Relaxed surfaces of BiTe (P-3m1)

Miller indices refer to the conventional cell with roughly a = 4.4 Å, c = 24.7 Å. A slab's termination, or an adsorbate's site, needn't be the most stable one. Unless it was free, the lattice is the bulk crystal's, which may come from another functional.

A (10-15) slab (48 Bi and 48 Te atoms), relaxed in r2SCAN+rVV10 with the first 32 atoms held:
96
Lattice="4.4224 0 0 0 62.585 0 0 0 26.5803" pbc="T T F"
Bi 0 17.073 11.355
Te 2.211 19.194 11.382
Bi 2.211 48.366 11.355
Te 0 50.487 11.382
Te 0 22.297 12.169
Bi 2.211 24.418 12.196
Te 2.211 53.59 12.169
Bi 0 55.711 12.196
Te 0 26.806 12.429
Te 2.211 58.098 12.429
Te 2.211 0.023 12.69
Bi 2.211 29.178 12.65
Te 0 31.315 12.69
Bi 0 60.47 12.65
Bi 0 2.882 13.288
Bi 2.211 4.973 13.292
Bi 2.211 34.174 13.288
Bi 0 36.266 13.292
Te 0 7.833 13.89
Bi 2.211 9.97 13.93
Te 2.211 39.125 13.89
Bi 0 41.263 13.93
Te 0 12.342 14.151
Te 2.211 43.634 14.151
Bi 2.211 14.729 14.384
Te 0 16.851 14.411
Bi 0 46.022 14.384
Te 2.211 48.143 14.411
Te 2.211 19.953 15.198
Bi 0 22.075 15.225
Te 0 51.246 15.198
Bi 2.211 53.367 15.225
Bi 0 7.649 7.393
Bi 2.211 9.746 7.497
Te 0 12.704 7.774
Te 2.211 43.911 7.835
Bi 2.211 14.938 8.055
Te 0 17.127 8.117
Bi 0 46.17 8.114
Te 2.211 48.366 8.127
Bi 2.211 19.692 8.447
Te 0 21.65 8.424
Te 2.211 52.924 8.426
Bi 0 50.964 8.454
Te 2.211 24.737 9.248
Te 0 56.04 9.247
Bi 0 26.89 9.369
Bi 2.211 58.215 9.462
Bi 2.211 0.455 9.637
Te 0 60.515 9.558
Te 0 2.414 9.722
Te 2.211 29.193 9.652
Bi 0 31.798 9.747
Te 2.211 33.782 9.657
Bi 2.211 5.155 10.264
Bi 0 36.701 10.301
Bi 0 7.222 10.373
Te 2.211 10.091 10.47
Bi 0 12.217 10.698
Bi 2.211 38.715 10.703
Te 0 41.433 10.742
Bi 2.211 43.503 10.703
Te 2.211 14.622 11.015
Te 0 45.962 11.065
Te 0 55.771 15.515
Te 2.211 24.526 15.566
Te 0 60.3 15.839
Bi 2.211 0.432 15.877
Bi 0 26.93 15.883
Bi 2.211 58.23 15.877
Te 2.211 29.057 16.11
Bi 0 31.925 16.207
Bi 0 2.447 16.279
Bi 2.211 33.993 16.317
Bi 0 7.35 16.834
Te 2.211 5.366 16.923
Te 2.211 9.955 16.928
Te 0 36.734 16.858
Bi 2.211 38.693 16.943
Te 0 41.218 17.023
Bi 2.211 43.518 17.119
Bi 0 12.258 17.212
Te 2.211 14.411 17.332
Te 0 45.693 17.333
Bi 2.211 19.456 18.133
Bi 0 50.769 18.127
Te 0 17.498 18.156
Te 2.211 48.809 18.154
Te 0 22.021 18.463
Bi 2.211 24.21 18.526
Te 2.211 53.367 18.454
Bi 0 55.563 18.466
Te 2.211 57.822 18.746
Te 0 26.444 18.806
Bi 2.211 29.402 19.084
Bi 0 31.499 19.187

A (12-31) slab (48 Bi and 48 Te atoms), relaxed in r2SCAN+rVV10 with the first 38 atoms held:
96
Lattice="11.7006 0 0 -4.1788 24.7914 0 0 0 27.0623" pbc="T T F"
Te 8.358 5.409 11.301
Te 1.672 19.804 11.426
Te -0.836 9.157 11.565
Te 4.179 23.552 11.69
Bi 1.672 13.462 11.797
Bi 10.865 3.41 11.901
Bi 4.179 17.825 12.025
Bi 1.672 7.473 12.147
Bi 6.686 21.888 12.271
Bi 4.179 11.836 12.375
Te 1.672 1.747 12.482
Te 6.686 16.141 12.607
Te 4.179 5.494 12.746
Te -2.507 19.889 12.871
Te 6.686 9.242 13.01
Te 0 23.636 13.135
Bi 9.193 13.547 13.242
Bi 6.686 3.495 13.347
Bi 0 17.91 13.47
Bi 9.193 7.558 13.592
Bi 2.507 21.973 13.716
Bi 0 11.921 13.82
Te 9.193 1.831 13.927
Te 2.507 16.226 14.052
Te 0 5.579 14.191
Te 5.015 19.974 14.316
Te 2.507 9.326 14.455
Te 7.522 23.721 14.58
Bi 5.015 13.631 14.687
Bi 2.507 3.579 14.792
Bi 7.522 17.994 14.915
Bi 5.015 7.642 15.037
Bi -1.672 22.057 15.161
Bi 7.522 12.005 15.265
Te 5.015 1.916 15.372
Te -1.672 16.31 15.497
Te 7.522 5.663 15.636
Te 0.836 20.058 15.761
Te -0.047 8.985 7.265
Te 4.953 23.356 7.402
Bi 2.512 13.64 7.854
Bi 2.348 7.332 7.985
Bi 7.281 21.746 8.144
Bi 4.657 11.647 8.332
Te 4.991 5.357 8.405
Te -1.66 19.65 8.545
Te 7.498 9.082 8.616
Te 0.78 23.421 8.698
Bi -1.78 13.655 9.027
Bi 7.628 3.228 9.181
Bi 9.966 7.602 9.158
Bi 0.78 17.649 9.34
Bi 3.248 22.009 9.314
Bi 0.612 11.867 9.414
Te 10.117 1.778 9.624
Te 3.326 16.009 9.604
Te 0.925 5.528 9.759
Te 5.857 19.773 9.768
Te 3.368 9.207 10.103
Te -3.344 23.513 10.246
Bi 3.501 3.643 10.422
Bi 5.866 13.448 10.39
Bi 5.944 7.371 10.465
Bi 8.41 18.156 10.549
Bi -0.779 21.846 10.609
Bi 8.373 11.8 10.854
Te 5.869 1.749 10.974
Te -0.944 15.949 11.029
Te 10.071 9.448 16.013
Te 3.362 23.729 16.031
Bi 1.012 13.618 16.141
Bi 3.345 11.708 16.361
Bi 9.961 3.61 16.452
Bi 0.731 7.252 16.587
Bi 3.283 18.119 16.616
Bi 5.734 21.852 16.629
Te 0.828 1.93 16.789
Te 5.853 16.37 16.958
Te 3.301 5.642 17.307
Te 5.809 9.328 17.329
Bi 8.712 13.932 17.283
Te -3.348 20.025 17.328
Te -0.908 23.73 17.402
Bi 8.306 7.86 17.747
Bi 5.934 3.447 17.753
Bi -0.887 11.948 17.835
Bi 1.567 22.251 17.834
Bi -0.752 17.884 17.929
Te 8.404 2.02 18.35
Te 1.718 16.398 18.428
Te -0.841 5.741 18.547
Te 4.187 20.174 18.636
Bi 1.887 3.666 18.926
Bi 6.889 18.201 19.035
Te 4.245 2.068 19.649
Te -2.457 16.542 19.83

A (12-31) slab (48 Bi and 48 Te atoms), relaxed in r2SCAN+rVV10 with the first 38 atoms held:
96
Lattice="11.7006 0 0 -4.1788 24.7914 0 0 0 27.0623" pbc="T T F"
Te 8.358 5.409 11.301
Te 1.672 19.804 11.426
Te -0.836 9.157 11.565
Te 4.179 23.552 11.69
Bi 1.672 13.462 11.797
Bi 10.865 3.41 11.901
Bi 4.179 17.825 12.025
Bi 1.672 7.473 12.147
Bi 6.686 21.888 12.271
Bi 4.179 11.836 12.375
Te 1.672 1.747 12.482
Te 6.686 16.141 12.607
Te 4.179 5.494 12.746
Te -2.507 19.889 12.871
Te 6.686 9.242 13.01
Te 0 23.636 13.135
Bi 9.193 13.547 13.242
Bi 6.686 3.495 13.347
Bi 0 17.91 13.47
Bi 9.193 7.558 13.592
Bi 2.507 21.973 13.716
Bi 0 11.921 13.82
Te 9.193 1.831 13.927
Te 2.507 16.226 14.052
Te 0 5.579 14.191
Te 5.015 19.974 14.316
Te 2.507 9.326 14.455
Te 7.522 23.721 14.58
Bi 5.015 13.631 14.687
Bi 2.507 3.579 14.792
Bi 7.522 17.994 14.915
Bi 5.015 7.642 15.037
Bi -1.672 22.057 15.161
Bi 7.522 12.005 15.265
Te 5.015 1.916 15.372
Te -1.672 16.31 15.497
Te 7.522 5.663 15.636
Te 0.836 20.058 15.761
Te -0.052 8.971 7.256
Te 4.951 23.349 7.405
Bi 2.511 13.64 7.838
Bi 2.342 7.343 7.988
Bi 7.285 21.74 8.142
Bi 4.661 11.631 8.296
Te 4.994 5.349 8.407
Te -1.664 19.654 8.539
Te 7.499 9.073 8.606
Te 0.781 23.411 8.699
Bi -1.765 13.691 9.047
Bi 7.629 3.239 9.194
Bi 9.965 7.596 9.16
Bi 0.762 17.556 9.271
Bi 3.249 22.004 9.322
Bi 0.615 11.88 9.412
Te 10.116 1.782 9.624
Te 3.313 15.99 9.599
Te 0.92 5.521 9.746
Te 5.857 19.77 9.767
Te 3.368 9.218 10.103
Te -3.341 23.5 10.248
Bi 3.496 3.65 10.426
Bi 5.855 13.426 10.372
Bi 5.935 7.381 10.458
Bi 8.416 18.17 10.539
Bi -0.767 21.826 10.611
Bi 8.381 11.811 10.847
Te 5.864 1.748 10.98
Te -0.94 15.96 11.044
Te 10.07 9.447 16.008
Bi 1.012 13.618 16.138
Te 3.361 23.722 16.067
Bi 3.344 11.718 16.365
Bi 9.969 3.612 16.452
Bi 0.733 7.248 16.586
Bi 3.283 18.122 16.615
Bi 5.73 21.859 16.647
Te 0.834 1.931 16.788
Te 5.85 16.368 16.956
Te 3.307 5.646 17.307
Te 5.801 9.312 17.339
Bi 8.718 13.934 17.28
Te -3.345 20.016 17.322
Te -0.908 23.725 17.406
Bi 8.3 7.844 17.737
Bi 5.94 3.45 17.752
Bi -0.882 11.949 17.837
Bi 1.567 22.245 17.85
Bi -0.751 17.88 17.93
Te 8.412 2.037 18.363
Te 1.723 16.399 18.43
Te -0.838 5.744 18.546
Te 4.19 20.164 18.642
Bi 1.895 3.665 18.927
Bi 6.893 18.192 19.031
Te 4.25 2.067 19.646
Te -2.45 16.525 19.824

A (11-25) slab (36 Bi and 36 Te atoms), relaxed in r2SCAN+rVV10:
72
Lattice="7.6598 0 0 3.8299 27.1063 0 0 0 26.3751" pbc="T T F"
Te 3.89 15.514 7.325
Te 1.523 4.047 7.366
Te 6.703 26.919 7.881
Bi 5.026 10.236 7.984
Bi 7.579 21.869 8.13
Bi 6.607 5.731 8.24
Bi 9.16 16.816 8.232
Te 3.974 7.431 8.503
Bi 0.595 1.49 8.562
Bi 2.813 12.083 8.741
Te 5.104 23.116 8.723
Te 6.405 18.986 8.812
Te 5.319 3.312 9.326
Te 7.634 14.467 9.271
Bi 8.982 9.615 9.773
Bi 3.888 20.669 9.84
Te 10.349 25.85 9.842
Bi 5.175 16.184 9.936
Bi 2.68 5.033 10.007
Bi 3.993 0.158 10.541
Bi 6.429 11.097 10.511
Te 8.883 22.1 10.712
Te 7.776 6.511 10.811
Te 10.128 17.693 10.866
Te 1.441 2.262 11.325
Te 3.783 13.491 11.268
Bi 7.527 19.496 11.689
Bi 5.117 8.687 11.837
Te 6.477 24.985 11.918
Bi 6.368 3.978 12.126
Bi 8.852 14.907 12.054
Bi 3.921 26.547 12.412
Bi 2.572 10.22 12.471
Te 5.008 21.069 12.526
Te 3.908 5.568 12.902
Te 6.271 16.743 12.939
Te 5.218 1.344 13.436
Te 7.582 12.519 13.473
Te 10.312 24.125 13.849
Bi 1.258 7.868 13.904
Bi 3.739 18.647 13.963
Bi 5.122 14.109 14.249
Bi 2.637 3.18 14.321
Bi 6.373 9.4 14.538
Te 8.843 20.209 14.457
Bi 7.792 25.698 14.686
Te 2.389 15.826 15.05
Te 7.707 4.596 15.107
Te 1.361 0.394 15.509
Te 3.714 11.576 15.564
Te 6.437 23.094 15.664
Bi 7.497 17.929 15.834
Bi 5.06 6.99 15.864
Bi 6.315 1.903 16.439
Bi 8.809 13.055 16.368
Te 4.971 19.343 16.533
Bi 3.772 24.525 16.535
Bi 2.507 8.473 16.602
Te 6.171 14.776 17.049
Te 3.856 3.62 17.104
Bi 1.017 6.004 17.634
Te 8.915 26.208 17.563
Te 10.216 22.077 17.652
Bi 3.235 16.597 17.814
Te 7.515 10.656 17.872
Bi 2.33 1.272 18.143
Bi 4.883 12.356 18.135
Bi 7.741 23.324 18.245
Bi 6.464 7.852 18.391
Te 8.617 18.274 18.494
Te 7.599 2.573 19.05
Te 2.307 14.04 19.009

A (11-25) slab (36 Bi and 36 Te atoms), relaxed in r2SCAN+rVV10:
72
Lattice="7.6598 0 0 3.8299 27.1063 0 0 0 26.3751" pbc="T T F"
Te 3.831 15.469 7.331
Te 1.531 4.035 7.36
Te 6.687 26.876 7.86
Bi 5.022 10.204 7.997
Bi 6.631 5.698 8.232
Bi 9.068 16.762 8.206
Bi 7.452 21.696 8.203
Te 3.965 7.397 8.444
Bi 0.537 1.417 8.451
Bi 2.789 12.063 8.692
Te 6.328 18.969 8.824
Te 5.044 23.115 8.759
Te 5.33 3.284 9.317
Te 7.632 14.421 9.294
Bi 8.979 9.6 9.76
Bi 3.826 20.673 9.894
Te 10.374 25.904 9.858
Bi 2.701 5.008 9.973
Bi 5.092 15.973 9.963
Bi 3.989 0.198 10.502
Bi 6.439 11.094 10.515
Te 8.843 22.107 10.746
Te 7.785 6.488 10.815
Te 10.101 17.688 10.844
Te 1.416 2.242 11.268
Te 3.757 13.434 11.272
Bi 7.518 19.479 11.75
Bi 5.129 8.685 11.837
Te 6.492 25.006 11.907
Bi 6.393 3.982 12.118
Bi 8.875 14.965 12.171
Bi 3.954 26.605 12.442
Bi 2.571 10.209 12.455
Te 4.991 21.06 12.559
Te 3.925 5.54 12.909
Te 6.277 16.748 12.937
Te 5.213 1.34 13.439
Te 7.564 12.548 13.466
Te 10.328 24.134 13.816
Bi 1.259 7.878 13.92
Bi 3.706 18.589 13.933
Bi 2.615 3.123 14.204
Bi 5.097 14.105 14.257
Bi 6.36 9.402 14.539
Te 8.828 20.187 14.468
Bi 7.801 25.714 14.625
Te 7.733 4.653 15.103
Te 2.414 15.846 15.107
Te 1.389 0.399 15.531
Te 3.705 11.599 15.56
Te 6.477 23.087 15.629
Bi 5.051 6.993 15.86
Bi 7.501 17.89 15.873
Bi 6.397 2.115 16.412
Bi 8.789 13.079 16.402
Te 4.946 19.289 16.517
Bi 3.833 24.521 16.482
Bi 2.511 8.488 16.615
Te 3.857 3.667 17.081
Te 6.16 14.803 17.058
Te 10.276 22.078 17.616
Te 8.992 26.224 17.551
Bi 1.041 6.024 17.683
Te 7.525 10.691 17.931
Bi 3.293 16.67 17.924
Bi 4.859 12.389 18.143
Bi 2.422 1.326 18.17
Bi 7.868 23.498 18.172
Bi 6.468 7.884 18.378
Te 8.632 18.318 18.515
Te 7.658 2.618 19.044
Te 2.299 14.052 19.015

A (13-42) slab (60 Bi and 60 Te atoms), relaxed in r2SCAN+rVV10 with the first 56 atoms held:
120
Lattice="15.9452 0 0 7.3593 24.8401 0 0 0 27.6272" pbc="T T F"
Bi 10.426 21.962 11.438
Te 14.719 9.249 11.463
Bi 7.973 11.898 11.591
Te 19.625 23.681 11.646
Te 5.519 1.795 11.748
Bi 17.172 13.578 11.802
Te 10.426 16.227 11.931
Bi 14.719 3.514 11.956
Te 7.973 5.568 12.135
Bi 19.625 17.965 12.137
Bi 17.172 7.602 12.316
Te 12.879 19.999 12.317
Te 10.426 9.34 12.522
Bi 22.078 22.053 12.497
Bi 3.68 11.988 12.65
Te 15.332 23.772 12.704
Te 1.227 1.886 12.806
Bi 12.879 13.669 12.861
Bi 10.426 3.605 13.014
Te 6.133 16.317 12.989
Te 3.68 5.658 13.193
Bi 15.332 18.056 13.195
Bi 12.879 7.692 13.374
Te 8.586 20.09 13.376
Te 6.133 9.431 13.58
Bi 17.785 22.144 13.555
Bi 15.332 12.079 13.708
Te 11.039 23.862 13.763
Te 12.879 1.977 13.864
Bi 8.586 13.76 13.919
Te 17.785 16.408 14.047
Bi 6.133 3.695 14.072
Te 15.332 5.749 14.251
Bi 11.039 18.147 14.253
Bi 8.586 7.783 14.432
Te 20.238 20.181 14.434
Te 17.785 9.522 14.638
Bi 13.492 22.235 14.613
Bi 11.039 12.17 14.766
Te 22.691 23.953 14.821
Te 8.586 2.068 14.923
Bi 4.293 13.851 14.977
Bi 1.84 3.786 15.131
Te 13.492 16.499 15.106
Te 11.039 5.84 15.31
Bi 6.746 18.238 15.312
Bi 4.293 7.874 15.491
Te 15.945 20.272 15.492
Te 13.492 9.613 15.697
Bi 9.199 22.326 15.672
Bi 6.746 12.261 15.825
Te 18.398 24.044 15.879
Te 4.293 2.159 15.981
Bi 15.945 13.942 16.036
Bi 13.492 3.877 16.189
Te 9.199 16.59 16.164
Te 15.867 8.838 7.267
Te 20.753 23.37 7.577
Te 11.611 9.057 8.233
Bi 2.204 7.273 8.297
Bi 7.061 21.79 8.474
Te 16.497 23.567 8.49
Te 4.914 5.332 9.003
Bi 14.081 13.727 8.995
Bi 13.972 7.561 9.089
Te 9.845 19.737 9.193
Te 7.403 9.087 9.295
Bi 18.834 22.035 9.326
Te 12.217 23.421 9.561
Bi 16.121 11.678 9.704
Bi 9.732 13.843 10.021
Bi 7.412 3.312 10.115
Te 16.596 5.529 10.081
Bi 9.846 7.672 10.111
Te 21.51 19.859 10.075
Bi 12.221 17.888 10.245
Bi 14.724 22.129 10.314
Te 3.059 9.177 10.375
Bi 12.065 11.992 10.482
Te 7.968 23.63 10.607
Te 14.707 16.113 10.748
Te 9.868 1.862 10.76
Bi 3.198 3.619 10.929
Bi 5.623 7.45 10.996
Bi 8.055 18.192 10.975
Bi 5.619 13.817 11.143
Te 12.332 5.595 11.257
Te 17.214 19.868 11.426
Te 6.704 5.972 16.202
Te 11.586 20.244 16.37
Bi 18.299 12.022 16.484
Bi 18.295 18.389 16.631
Bi 15.862 7.648 16.653
Bi 20.72 22.221 16.699
Te 9.211 9.727 16.879
Te 14.049 23.977 16.867
Te 15.95 2.209 17.02
Bi 11.853 13.848 17.145
Bi 9.194 3.71 17.313
Te 20.859 16.662 17.252
Bi 11.697 7.952 17.382
Bi 14.072 18.168 17.516
Te 7.322 20.311 17.547
Bi 16.506 22.528 17.512
Te 2.408 5.981 17.552
Bi 14.186 11.996 17.606
Bi 7.797 14.161 17.924
Te 11.701 2.418 18.067
Bi 5.084 3.804 18.302
Te 16.515 16.753 18.332
Te 14.073 6.102 18.434
Bi 9.946 18.278 18.538
Bi 9.837 12.112 18.632
Te 19.004 20.507 18.624
Te 7.421 2.272 19.137
Bi 16.857 4.049 19.154
Bi 5.769 18.567 19.33
Te 12.307 16.782 19.394
Te 3.164 2.469 20.05
Te 8.051 17.002 20.361

A (13-41) slab (60 Bi and 60 Te atoms), relaxed in r2SCAN+rVV10 with the first 54 atoms held:
120
Lattice="15.9452 0 0 -4.2929 24.7718 0 0 0 27.4229" pbc="T T F"
Te 6.133 16.089 11.441
Bi 12.879 7.455 11.457
Te -0.613 23.549 11.475
Te 12.879 1.724 11.703
Te 6.133 9.184 11.737
Bi -0.613 17.817 11.721
Bi 6.133 3.432 11.984
Bi -0.613 11.824 11.978
Te 8.586 19.842 11.988
Te -0.613 5.477 12.251
Bi 8.586 13.494 12.261
Bi 1.84 21.886 12.255
Bi 8.586 7.501 12.518
Te 1.84 16.135 12.502
Te 11.039 23.594 12.536
Te 8.586 1.77 12.764
Te 1.84 9.229 12.798
Bi 11.039 17.863 12.782
Bi 1.84 3.478 13.045
Bi 11.039 11.87 13.039
Te 4.293 19.887 13.05
Te 11.039 5.522 13.312
Bi 4.293 13.54 13.322
Bi -2.453 21.932 13.316
Bi 4.293 7.547 13.579
Te -2.453 16.18 13.563
Te 6.746 23.64 13.597
Te 4.293 1.815 13.825
Bi 6.746 17.909 13.843
Te 13.492 9.275 13.86
Bi 13.492 3.523 14.106
Bi 6.746 11.915 14.101
Te 0 19.933 14.111
Te 6.746 5.568 14.373
Bi 0 13.585 14.383
Bi 9.199 21.977 14.378
Bi 0 7.592 14.641
Te 9.199 16.226 14.624
Te 2.453 23.685 14.659
Te 0 1.861 14.887
Te 9.199 9.321 14.921
Bi 2.453 17.954 14.905
Bi 9.199 3.569 15.168
Bi 2.453 11.961 15.162
Te 11.652 19.978 15.172
Te 2.453 5.613 15.434
Bi 11.652 13.631 15.445
Bi 4.906 22.023 15.439
Bi 11.652 7.638 15.702
Te 4.906 16.271 15.686
Te -1.84 23.731 15.72
Te 11.652 1.906 15.948
Te 4.906 9.366 15.982
Bi -1.84 18 15.966
Te 0.503 23.397 7.37
Te 7.296 8.985 7.574
Bi 2.751 21.781 8.208
Te -3.715 23.554 8.314
Bi 9.597 7.351 8.53
Te 2.995 9.175 8.538
Te 5.545 19.741 8.811
Bi -1.383 21.986 9.09
Te 12.269 5.442 9.213
Te 8.015 23.422 9.241
Bi 5.363 7.62 9.285
Bi 5.588 13.749 9.423
Te -1.275 9.124 9.713
Te 1.265 19.778 9.76
Bi 8.025 17.772 9.893
Bi 14.757 3.327 10.138
Bi 7.583 11.655 10.068
Bi 10.474 22.042 10.073
Te 8.002 5.539 10.204
Bi 1.204 7.684 10.328
Te 3.662 23.542 10.393
Bi 1.155 13.896 10.542
Te 10.431 16.151 10.463
Bi 3.794 18.12 10.549
Te 1.275 1.85 10.71
Te 10.411 9.198 10.686
Bi 3.508 12.012 10.825
Bi 10.567 3.597 10.937
Bi 6.213 21.897 10.964
Te -3.035 19.785 11.089
Te 3.739 5.554 11.386
Bi 12.948 13.745 11.59
Te 7.303 19.912 16.063
Bi -1.848 11.941 16.168
Te 14.07 5.704 16.341
Bi 4.816 3.547 16.437
Bi 0.483 21.859 16.486
Bi 7.449 13.34 16.686
Te 9.769 23.612 16.715
Bi 7.283 7.361 16.847
Te 0.616 16.146 16.757
Bi 9.892 11.571 16.917
Te 7.37 1.921 17.028
Bi 9.81 17.771 17.068
Te 0.626 9.416 17.165
Te 3.002 19.863 17.249
Bi -3.728 22.101 17.244
Bi 0.57 3.415 17.352
Bi 3.11 7.641 17.594
Te 9.771 5.679 17.689
Bi 3.317 13.461 17.657
Te 12.309 16.276 17.661
Bi 5.539 11.452 18.127
Bi 5.684 17.828 18.102
Te 3.026 2.048 18.192
Te -1.228 19.948 18.174
Bi 12.423 3.474 18.331
Bi -0.856 13.694 18.394
Te 5.491 5.756 18.602
Te 8.045 16.28 18.873
Bi 1.472 18.002 18.936
Bi 1.256 11.701 19.036
Te 14.756 1.926 19.131
Bi 8.288 3.676 19.223
Te 3.773 16.442 19.871
Te 10.532 2.06 20.05
